Relaxed point defects in ErPt (Pnma)

Each is one defect in a periodic cell, named by the atoms that it adds and removes. Nearby atoms may have rearranged, and its site needn't be the most stable one. Unless it was free, the lattice is the bulk crystal's, which may come from another functional.

One Er vacancy (Er23Pt24), relaxed in r2SCAN:
47
Lattice="-6.9279 -4.4585 5.4888 -6.9279 4.4585 -5.4888 0 0 -16.4664" pbc="T T T"
Pt -7.252 3.329 -20.029
Pt -10.13 1.121 -17.287
Pt -3.168 1.123 -17.338
Er -8.19 3.342 -17.246
Er -5.659 1.112 -15.674
Pt -7.24 -1.084 -14.603
Pt -7.222 3.333 -14.577
Er -9.138 1.114 -14.507
Er -2.202 1.119 -14.507
Er -11.643 -1.057 -12.996
Er -4.758 -1.152 -12.915
Pt -6.638 1.105 -12.836
Pt -3.192 1.124 -11.86
Pt -10.068 1.1 -11.84
Er -8.195 3.342 -11.762
Er -8.165 -1.155 -11.732
Er -5.676 1.124 -10.177
Pt -10.698 -1.112 -10.134
Pt -3.736 -1.08 -10.132
Pt -7.25 3.316 -9.102
Pt -7.25 -1.1 -9.049
Er -9.109 1.09 -8.992
Er -2.224 1.096 -9.019
Er -4.724 -1.163 -7.494
Er -11.655 -1.11 -7.453
Pt -6.652 -3.35 -7.387
Pt -6.608 1.126 -7.331
Pt -3.182 1.095 -6.387
Er -8.192 -1.128 -6.261
Pt -10.063 1.121 -6.322
Er -8.171 3.381 -6.238
Er -5.678 -3.345 -4.732
Er -5.657 1.11 -4.705
Pt -10.694 -1.108 -4.611
Pt -3.77 -1.129 -4.646
Pt -7.226 -1.107 -3.596
Er -9.116 1.14 -3.482
Er -2.207 1.13 -3.545
Er -4.712 -1.13 -1.969
Pt -6.64 -3.341 -1.894
Er -11.684 -1.074 -1.935
Pt -6.551 1.112 -1.873
Er -8.195 -1.091 -0.794
Er -5.67 -3.345 0.775
Pt -10.648 -1.151 0.837
Pt -3.757 -1.111 0.873
Pt -6.663 -3.341 3.487

One Pt vacancy (Er24Pt23), relaxed in r2SCAN:
47
Lattice="-6.9279 -4.4585 5.4888 -6.9279 4.4585 -5.4888 0 0 -16.4664" pbc="T T T"
Pt -7.205 3.399 -20.028
Pt -10.11 1.12 -17.331
Pt -3.162 1.123 -17.329
Er -8.244 3.316 -17.267
Er -5.666 1.122 -15.696
Pt -7.235 -1.112 -14.587
Pt -7.215 3.344 -14.627
Er -9.137 1.116 -14.509
Er -2.17 1.117 -14.51
Er -11.624 -1.157 -12.967
Er -4.743 -1.097 -12.952
Pt -6.646 1.117 -12.845
Pt -10.157 1.111 -11.871
Er -8.196 -1.121 -11.754
Pt -3.123 1.115 -11.85
Er -8.196 3.334 -11.76
Er -5.692 -3.339 -10.205
Er -5.664 1.116 -10.179
Pt -10.706 -1.11 -10.118
Pt -3.773 -1.109 -10.121
Pt -7.237 3.339 -9.084
Pt -7.208 -1.164 -9.038
Er -9.126 1.107 -8.999
Er -2.179 1.114 -9.031
Er -4.692 -1.071 -7.469
Er -11.663 -1.133 -7.448
Pt -6.634 1.108 -7.363
Pt -3.154 1.109 -6.359
Er -8.243 -1.083 -6.277
Pt -10.09 1.117 -6.343
Er -8.194 3.356 -6.265
Er -5.647 1.107 -4.714
Er -5.614 -3.344 -4.619
Pt -10.692 -1.12 -4.621
Pt -3.77 -1.125 -4.626
Pt -7.214 -1.117 -3.643
Er -9.126 1.123 -3.518
Er -2.193 1.113 -3.536
Er -11.664 -1.116 -1.963
Er -4.73 -1.108 -1.959
Pt -6.616 -3.348 -1.884
Pt -6.629 1.122 -1.905
Er -8.195 -1.11 -0.795
Er -5.663 -3.347 0.785
Pt -10.695 -1.113 0.848
Pt -3.768 -1.109 0.855
Pt -6.628 -3.338 3.611
